Relaxed structures: P63mc MoN(10-10) on R-3m NaErS2(10-14)

2 cells of MoN(10-10) on 2 of NaErS2(10-14), with [1-21-3] along [1-210]; the film is strained by −0.7% and −3.0% in the plane and +2.5% along its normal. The learned potential PET-MAD placed the film on the substrate, for up to three pairs of terminations. DFT then relaxed up to 6 Å on each side of the interface, with the rest of the substrate held and the rest of the film rigid, and the same atoms of each slab alone.

The interface (14 Er, 48 Mo, 48 N, 14 Na and 28 S atoms), relaxed in r2SCAN+rVV10:
152
Lattice="7.828 0 0 0 7.9543 0 0 0 46.08" pbc="T T F"
S 1.96 6.401 6.514
S 5.874 6.401 6.514
Na 0.003 4.329 6.641
Na 3.917 4.329 6.641
S 1.958 2.152 6.721
S 5.872 2.152 6.721
Er 0.001 0.222 6.809
Er 3.915 0.222 6.809
Na 1.956 6.241 9.447
Na 5.87 6.241 9.447
S 0 0.381 9.454
S 3.914 0.381 9.454
Er 1.957 2.307 9.454
Er 5.871 2.307 9.454
S -0.001 4.182 9.547
S 3.913 4.182 9.547
S 1.957 2.354 12.222
S 5.871 2.354 12.222
Na 0 0.251 12.301
Na 3.914 0.251 12.301
Er 0 4.228 12.301
Er 3.914 4.228 12.301
S 1.957 6.102 12.38
S 5.871 6.102 12.38
S 0 4.28 15.011
S 3.914 4.28 15.011
Na 1.957 2.177 15.09
Na 5.871 2.177 15.09
Er 1.957 6.154 15.09
Er 5.871 6.154 15.09
S 0 0.073 15.17
S 3.914 0.073 15.17
S 1.957 6.206 17.801
S 5.871 6.206 17.801
Er 0 0.125 17.88
Er 3.914 0.125 17.88
Na 0 4.103 17.88
Na 3.914 4.103 17.88
S 1.957 1.999 17.959
S 5.871 1.999 17.959
S 0.061 0.138 20.554
S 3.852 0.191 20.578
Na 2.009 5.958 20.631
Er 5.893 2.016 20.653
Er 1.909 2.102 20.702
Na 5.797 6.062 20.692
S 7.789 3.975 20.784
S 3.952 3.846 20.851
S 6.086 1.781 23.192
Na 3.616 0.084 23.332
Na 0.255 7.773 23.306
S 2.185 5.497 23.387
Er 4.099 3.654 23.603
Er 7.615 4.17 23.559
S 1.708 2.207 23.72
S 5.535 6.169 24.005
N 6.041 3.517 25.37
N 2.123 7.475 25.437
N 4.197 1.434 25.496
N 0.287 5.267 25.546
Mo 2.352 5.48 25.946
Mo 6.169 1.567 26.115
Mo 4.102 7.284 26.171
Mo 0.177 3.292 26.333
Mo 6.201 5.364 26.343
Mo 2.326 1.364 26.358
Mo 0.32 7.265 26.417
Mo 4.175 3.36 26.467
N 0.275 1.312 26.979
N 2.188 3.41 27.002
N 6.113 7.406 26.976
N 4.166 5.366 27.056
N 3.275 0.305 27.882
N 5.289 2.244 27.921
N 7.161 4.29 27.917
N 1.362 6.235 27.886
Mo 1.269 0.334 28.615
Mo 3.238 2.339 28.638
Mo 7.146 6.322 28.603
Mo 5.177 4.319 28.662
Mo 5.19 0.317 28.812
Mo 7.177 2.347 28.843
Mo 1.257 4.286 28.823
Mo 3.267 6.341 28.849
N 7.207 0.285 29.612
N 1.367 2.252 29.615
N 3.275 4.277 29.62
N 5.28 6.241 29.618
N 4.147 1.395 30.369
N 6.12 3.373 30.411
N 0.232 5.382 30.367
N 2.198 7.365 30.415
Mo 6.128 1.334 31.113
Mo 0.325 3.35 31.119
Mo 2.213 5.312 31.113
Mo 4.239 7.327 31.119
Mo 2.282 1.361 31.409
Mo 4.172 3.325 31.415
Mo 6.196 5.339 31.409
Mo 0.258 7.302 31.415
N 0.231 1.41 32.134
N 4.144 5.388 32.134
N 2.186 3.397 32.17
N 6.1 7.374 32.17
N 3.365 0.238 32.917
N 5.258 2.269 32.913
N 7.279 4.215 32.917
N 1.343 6.247 32.913
Mo 1.354 0.365 33.654
Mo 3.233 2.264 33.675
Mo 5.268 4.342 33.654
Mo 7.147 6.241 33.675
Mo 7.147 2.265 33.939
Mo 3.233 6.242 33.939
Mo 5.269 0.365 33.962
Mo 1.355 4.342 33.962
N 7.259 0.252 34.7
N 1.329 2.293 34.697
N 3.345 4.229 34.7
N 5.243 6.27 34.697
N 4.174 1.388 35.467
N 6.131 3.385 35.452
N 0.26 5.365 35.467
N 2.217 7.362 35.452
Mo 6.185 1.358 36.272
Mo 0.284 3.335 36.298
Mo 2.271 5.336 36.272
Mo 4.198 7.312 36.298
Mo 2.292 1.319 36.431
Mo 4.255 3.299 36.441
Mo 6.206 5.296 36.431
Mo 0.341 7.276 36.441
N 0.299 1.352 37.165
N 2.253 3.344 37.163
N 4.213 5.329 37.165
N 6.168 7.321 37.163
N 3.251 0.346 38.114
N 5.252 2.291 38.133
N 7.165 4.323 38.114
N 1.338 6.269 38.133
Mo 1.238 0.337 38.722
Mo 3.255 2.381 38.719
Mo 5.152 4.315 38.722
Mo 7.169 6.358 38.719
Mo 5.24 0.2 38.755
Mo 7.291 2.297 38.75
Mo 1.326 4.177 38.755
Mo 3.377 6.274 38.75
N 7.131 0.374 39.496
N 1.326 2.299 39.52
N 3.217 4.351 39.496
N 5.24 6.277 39.52

The strained slab of P63mc MoN(10-10) alone (48 Mo and 48 N atoms), relaxed in r2SCAN+rVV10:
96
Lattice="7.828 0 0 0 7.9543 0 0 0 28" pbc="T T F"
N 4 1.606 7.021
N 5.889 3.666 6.954
N 0.086 5.583 7.021
N 1.975 7.644 6.954
Mo 5.97 1.765 7.715
Mo 7.768 3.577 7.747
Mo 2.056 5.742 7.715
Mo 3.854 7.554 7.747
Mo 2.092 1.609 7.85
Mo 6.007 5.587 7.85
Mo 4 3.551 7.851
Mo 0.086 7.529 7.851
N 1.992 3.645 8.4
N 5.906 7.622 8.4
N 0.084 1.598 8.503
N 3.998 5.575 8.503
N 3.054 0.579 9.4
N 5.016 2.566 9.391
N 6.968 4.556 9.4
N 1.102 6.543 9.391
Mo 1.059 0.612 10.112
Mo 3.007 2.61 10.094
Mo 4.973 4.589 10.112
Mo 6.92 6.587 10.094
Mo 5.006 0.615 10.232
Mo 1.092 4.592 10.232
Mo 6.938 2.581 10.267
Mo 3.024 6.558 10.266
N 6.997 0.545 11.094
N 1.139 2.533 11.086
N 3.083 4.522 11.094
N 5.053 6.51 11.086
N 3.932 1.666 11.833
N 0.018 5.644 11.833
N 5.905 3.639 11.891
N 1.991 7.616 11.891
Mo 5.915 1.594 12.58
Mo 0.113 3.61 12.586
Mo 2.001 5.571 12.58
Mo 4.027 7.587 12.586
Mo 2.07 1.621 12.876
Mo 3.96 3.585 12.882
Mo 5.984 5.598 12.876
Mo 0.046 7.562 12.882
N 0.018 1.67 13.601
N 1.973 3.656 13.637
N 3.932 5.647 13.601
N 5.887 7.633 13.637
N 3.152 0.498 14.384
N 5.045 2.529 14.38
N 7.066 4.475 14.384
N 1.131 6.506 14.38
Mo 1.141 0.625 15.121
Mo 3.02 2.523 15.142
Mo 5.056 4.602 15.121
Mo 6.934 6.5 15.142
Mo 5.057 0.624 15.428
Mo 6.934 2.525 15.406
Mo 1.143 4.601 15.428
Mo 3.02 6.502 15.406
N 7.046 0.511 16.167
N 1.117 2.553 16.164
N 3.132 4.489 16.167
N 5.031 6.53 16.164
N 3.962 1.647 16.934
N 5.919 3.645 16.919
N 0.048 5.625 16.934
N 2.005 7.622 16.919
Mo 5.973 1.618 17.739
Mo 2.059 5.595 17.739
Mo 0.071 3.595 17.765
Mo 3.986 7.572 17.765
Mo 2.079 1.578 17.898
Mo 4.042 3.559 17.908
Mo 5.993 5.556 17.898
Mo 0.128 7.536 17.908
N 0.087 1.612 18.632
N 2.041 3.603 18.63
N 4.001 5.589 18.632
N 5.955 7.58 18.63
N 3.038 0.606 19.581
N 5.039 2.551 19.599
N 6.952 4.583 19.581
N 1.125 6.528 19.599
Mo 5.027 0.46 20.222
Mo 1.025 0.597 20.189
Mo 3.042 2.64 20.186
Mo 7.078 2.556 20.217
Mo 1.113 4.437 20.222
Mo 4.939 4.574 20.189
Mo 3.164 6.534 20.217
Mo 6.956 6.617 20.186
N 6.918 0.634 20.963
N 1.114 2.559 20.987
N 3.004 4.611 20.963
N 5.028 6.536 20.987

The interface (14 Er, 48 Mo, 48 N, 14 Na and 28 S atoms), relaxed in r2SCAN+rVV10:
152
Lattice="7.828 0 0 0 7.9543 0 0 0 46.08" pbc="T T F"
S 1.96 6.401 6.503
S 5.874 6.401 6.503
Na 0.003 4.329 6.63
Na 3.917 4.329 6.63
S 1.958 2.152 6.71
S 5.872 2.152 6.71
Er 0.001 0.222 6.797
Er 3.915 0.222 6.797
S 0 0.381 9.442
S 3.914 0.381 9.442
Er 1.957 2.307 9.443
Er 5.871 2.307 9.443
Na 1.956 6.241 9.435
Na 5.87 6.241 9.435
S -0.001 4.182 9.535
S 3.913 4.182 9.535
S 1.957 2.354 12.21
S 5.871 2.354 12.21
Na 0 0.251 12.29
Na 3.914 0.251 12.29
Er 0 4.228 12.29
Er 3.914 4.228 12.29
S 1.957 6.102 12.369
S 5.871 6.102 12.369
S 0 4.28 15
S 3.914 4.28 15
Na 1.957 2.177 15.079
Na 5.871 2.177 15.079
Er 1.957 6.154 15.079
Er 5.871 6.154 15.079
S 0 0.073 15.158
S 3.914 0.073 15.158
S 1.957 6.206 17.789
S 5.871 6.206 17.789
Er 0 0.125 17.868
Er 3.914 0.125 17.868
S 1.957 1.999 17.947
S 5.871 1.999 17.947
Na 0 4.103 17.868
Na 3.914 4.103 17.868
S 0.054 0.134 20.549
S 3.892 0.191 20.567
Na 2.051 5.96 20.573
Na 5.831 6.022 20.619
Er 5.929 2.009 20.672
Er 1.936 2.098 20.685
S 3.962 3.841 20.817
S 7.82 3.995 20.795
Na 3.835 0.019 23.316
S 1.739 2.181 23.331
S 5.621 5.96 23.339
Na 0.184 7.729 23.335
S 6.171 1.836 23.386
Er 4.179 3.546 23.568
Er 7.712 4.205 23.565
S 2.361 5.385 24.223
N 3.613 2.053 25.447
N 5.432 4.049 25.523
N 7.517 5.91 25.451
N 1.439 0.137 25.592
Mo 1.624 2.208 26.041
Mo 5.589 6.136 26.105
Mo 3.384 4.013 26.327
Mo 7.35 7.919 26.328
Mo 3.371 0.13 26.432
Mo 5.407 2.174 26.432
Mo 1.511 6.137 26.417
Mo 7.336 4.063 26.504
N 5.382 0.101 27.031
N 7.435 2.03 27.017
N 3.536 6.06 27.045
N 1.473 4.084 27.105
N 2.359 1.231 27.913
N 4.392 3.12 27.958
N 6.267 5.202 27.953
N 0.456 7.112 27.983
Mo 4.376 1.092 28.658
Mo 6.392 3.125 28.69
Mo 0.467 5.084 28.706
Mo 2.484 7.114 28.661
Mo 0.451 1.091 28.861
Mo 2.473 3.153 28.89
Mo 4.378 5.089 28.865
Mo 6.378 7.126 28.882
N 6.273 1.211 29.656
N 0.448 3.163 29.676
N 2.369 5.19 29.656
N 4.348 7.144 29.675
N 1.554 0.066 30.435
N 3.468 2.08 30.43
N 5.467 4.035 30.433
N 7.368 6.071 30.446
Mo 7.389 0.171 31.158
Mo 1.44 2.069 31.179
Mo 3.475 4.148 31.158
Mo 5.354 6.046 31.179
Mo 5.354 2.071 31.443
Mo 1.44 6.048 31.443
Mo 3.476 0.17 31.466
Mo 7.39 4.147 31.466
N 5.484 0.043 32.199
N 7.376 2.073 32.205
N 1.569 4.02 32.199
N 3.462 6.051 32.205
N 2.351 1.217 32.986
N 4.306 3.203 32.951
N 6.264 5.194 32.986
N 0.392 7.18 32.951
Mo 4.403 1.167 33.711
Mo 6.291 3.128 33.705
Mo 0.489 5.144 33.711
Mo 2.377 7.106 33.705
Mo 0.422 1.142 34.008
Mo 2.446 3.155 34.001
Mo 4.336 5.119 34.008
Mo 6.36 7.133 34.001
N 0.416 3.176 34.734
N 4.33 7.153 34.734
N 6.275 1.206 34.769
N 2.361 5.183 34.769
N 1.491 0.1 35.504
N 3.489 2.056 35.51
N 5.405 4.077 35.504
N 7.403 6.033 35.51
Mo 7.315 0.094 36.331
Mo 1.501 2.136 36.333
Mo 3.401 4.072 36.331
Mo 5.415 6.114 36.333
Mo 3.366 0.127 36.479
Mo 5.375 2.183 36.491
Mo 7.28 4.104 36.479
Mo 1.461 6.16 36.491
N 5.367 0.138 37.203
N 7.364 2.092 37.22
N 1.453 4.115 37.203
N 3.45 6.069 37.22
N 2.438 1.137 38.152
N 4.356 3.165 38.205
N 6.352 5.114 38.152
N 0.442 7.142 38.205
Mo 4.451 1.127 38.767
Mo 0.454 1.272 38.821
Mo 6.359 3.077 38.773
Mo 2.321 3.154 38.786
Mo 0.537 5.104 38.767
Mo 4.368 5.249 38.821
Mo 2.445 7.054 38.773
Mo 6.235 7.132 38.786
N 6.389 1.106 39.545
N 2.475 5.083 39.545
N 0.456 3.159 39.572
N 4.37 7.137 39.572

The strained slab of P63mc MoN(10-10) alone (48 Mo and 48 N atoms), relaxed in r2SCAN+rVV10:
96
Lattice="7.828 0 0 0 7.9543 0 0 0 28" pbc="T T F"
N 1.525 0.11 7.018
N 3.554 2.025 6.957
N 5.439 4.087 7.018
N 7.468 6.003 6.957
Mo 1.678 2.118 7.728
Mo 3.466 3.92 7.734
Mo 5.592 6.096 7.727
Mo 7.38 7.897 7.734
Mo 3.426 0.087 7.842
Mo 5.452 2.144 7.845
Mo 7.34 4.064 7.842
Mo 1.538 6.122 7.845
N 7.458 2.035 8.425
N 3.545 6.012 8.425
N 5.434 0.117 8.492
N 1.52 4.094 8.492
N 2.476 1.131 9.387
N 4.437 3.126 9.401
N 6.39 5.108 9.387
N 0.523 7.103 9.401
Mo 4.468 1.097 10.108
Mo 6.441 3.076 10.092
Mo 0.554 5.074 10.108
Mo 2.527 7.053 10.092
Mo 0.547 1.117 10.246
Mo 4.461 5.095 10.246
Mo 2.493 3.089 10.258
Mo 6.407 7.066 10.258
N 6.354 1.165 11.079
N 0.488 3.16 11.098
N 2.44 5.142 11.079
N 4.402 7.137 11.098
N 1.614 0.028 11.854
N 3.515 2.064 11.865
N 5.528 4.005 11.854
N 7.429 6.041 11.865
Mo 7.444 0.144 12.574
Mo 1.495 2.043 12.595
Mo 3.53 4.122 12.574
Mo 5.409 6.02 12.595
Mo 3.531 0.144 12.882
Mo 5.409 2.045 12.859
Mo 7.445 4.121 12.882
Mo 1.495 6.022 12.859
N 5.538 0.017 13.615
N 7.431 2.047 13.621
N 1.625 3.994 13.615
N 3.517 6.024 13.621
N 2.405 1.191 14.402
N 4.361 3.177 14.367
N 6.319 5.168 14.402
N 0.447 7.154 14.367
Mo 4.458 1.141 15.127
Mo 6.346 3.102 15.121
Mo 0.544 5.118 15.127
Mo 2.432 7.08 15.121
Mo 0.477 1.116 15.424
Mo 2.501 3.129 15.417
Mo 4.391 5.093 15.424
Mo 6.415 7.107 15.417
N 0.471 3.15 16.15
N 4.385 7.127 16.15
N 6.33 1.18 16.184
N 2.416 5.157 16.184
N 1.546 0.074 16.92
N 3.544 2.03 16.926
N 5.46 4.051 16.92
N 7.458 6.007 16.926
Mo 7.37 0.068 17.747
Mo 1.556 2.11 17.749
Mo 3.456 4.045 17.747
Mo 5.47 6.087 17.749
Mo 3.421 0.101 17.895
Mo 5.43 2.156 17.907
Mo 7.335 4.078 17.895
Mo 1.516 6.134 17.907
N 5.422 0.112 18.619
N 7.419 2.066 18.636
N 1.508 4.089 18.619
N 3.505 6.043 18.636
N 2.493 1.111 19.568
N 4.411 3.139 19.621
N 6.407 5.088 19.568
N 0.497 7.116 19.621
Mo 4.506 1.101 20.183
Mo 0.509 1.246 20.237
Mo 2.376 3.128 20.202
Mo 6.414 3.051 20.189
Mo 0.592 5.078 20.183
Mo 4.423 5.223 20.237
Mo 2.5 7.028 20.189
Mo 6.29 7.106 20.202
N 6.444 1.08 20.961
N 0.511 3.133 20.988
N 2.53 5.057 20.961
N 4.425 7.111 20.988
